Relaxed structures from a DFT study of the reaction CO2* → CO* + O* on Ir(111) precovered with 9.7 O per nm²

They can include metastable forms and reference structures, such as a clean host or a free molecule. Learned potentials proposed many of the starting structures, and made any amorphous part.

A slab (Ir96O10), relaxed in rev-vdW-DF2 with the first 64 atoms held:
106
Lattice="10.9144 0 0 -5.4572 9.4522 0 0 0 27.5" pbc="T T F"
Ir 1.364 0.788 6
Ir 4.093 0.788 6
Ir 6.822 0.788 6
Ir 9.55 0.788 6
Ir 0 3.151 6
Ir 2.729 3.151 6
Ir 5.457 3.151 6
Ir 8.186 3.151 6
Ir -1.364 5.514 6
Ir 1.364 5.514 6
Ir 4.093 5.514 6
Ir 6.822 5.514 6
Ir -2.729 7.877 6
Ir 0 7.877 6
Ir 2.729 7.877 6
Ir 5.457 7.877 6
Ir 0 0 8.228
Ir 2.729 0 8.228
Ir 5.457 0 8.228
Ir 8.186 0 8.228
Ir -1.364 2.363 8.228
Ir 1.364 2.363 8.228
Ir 4.093 2.363 8.228
Ir 6.822 2.363 8.228
Ir -2.729 4.726 8.228
Ir 0 4.726 8.228
Ir 2.729 4.726 8.228
Ir 5.457 4.726 8.228
Ir -4.093 7.089 8.228
Ir -1.364 7.089 8.228
Ir 1.364 7.089 8.228
Ir 4.093 7.089 8.228
Ir 0 1.575 10.456
Ir 2.729 1.575 10.456
Ir 5.457 1.575 10.456
Ir 8.186 1.575 10.456
Ir -1.364 3.938 10.456
Ir 1.364 3.938 10.456
Ir 4.093 3.938 10.456
Ir 6.822 3.938 10.456
Ir -2.729 6.301 10.456
Ir 0 6.301 10.456
Ir 2.729 6.301 10.456
Ir 5.457 6.301 10.456
Ir -4.093 8.665 10.456
Ir -1.364 8.665 10.456
Ir 1.364 8.665 10.456
Ir 4.093 8.665 10.456
Ir 1.364 0.788 12.684
Ir 4.093 0.788 12.684
Ir 6.822 0.788 12.684
Ir 9.55 0.788 12.684
Ir 0 3.151 12.684
Ir 2.729 3.151 12.684
Ir 5.457 3.151 12.684
Ir 8.186 3.151 12.684
Ir -1.364 5.514 12.684
Ir 1.364 5.514 12.684
Ir 4.093 5.514 12.684
Ir 6.822 5.514 12.684
Ir -2.729 7.877 12.684
Ir 0 7.877 12.684
Ir 2.729 7.877 12.684
Ir 5.457 7.877 12.684
Ir 5.458 0.005 14.932
Ir 8.19 0.006 14.927
Ir 1.365 2.343 14.889
Ir 6.822 2.34 14.898
Ir -1.358 2.384 14.886
Ir 4.091 2.385 14.889
Ir -0.013 4.737 14.911
Ir 2.749 4.738 14.909
Ir 5.475 4.735 14.908
Ir 8.172 4.732 14.91
Ir -1.359 7.104 14.883
Ir 1.365 7.066 14.919
Ir 4.086 7.106 14.888
Ir 6.822 7.068 14.916
Ir -2.729 9.437 14.909
Ir 5.461 9.436 14.914
Ir 0.083 1.629 17.125
Ir 2.661 1.627 17.124
Ir 1.368 3.887 17.058
Ir 1.373 8.731 17.148
Ir 5.487 1.57 17.156
Ir 8.177 1.564 17.155
Ir -1.302 3.918 17.157
Ir 4.034 3.916 17.159
Ir 6.822 3.985 17.155
Ir -2.763 6.24 17.185
Ir 0.04 6.226 17.18
Ir 2.692 6.221 17.181
Ir 5.492 6.242 17.184
Ir -4.08 8.712 17.155
Ir -1.388 8.652 17.2
Ir 4.132 8.658 17.199
O 4.01 0.88 18.415
O 9.659 0.886 18.422
O 5.445 3.146 18.426
O 8.201 3.143 18.421
O -2.763 7.86 18.441
O 0.054 7.857 18.407
O 2.69 7.855 18.409
O 5.506 7.864 18.436
O -1.328 5.463 18.472
O 4.066 5.464 18.475
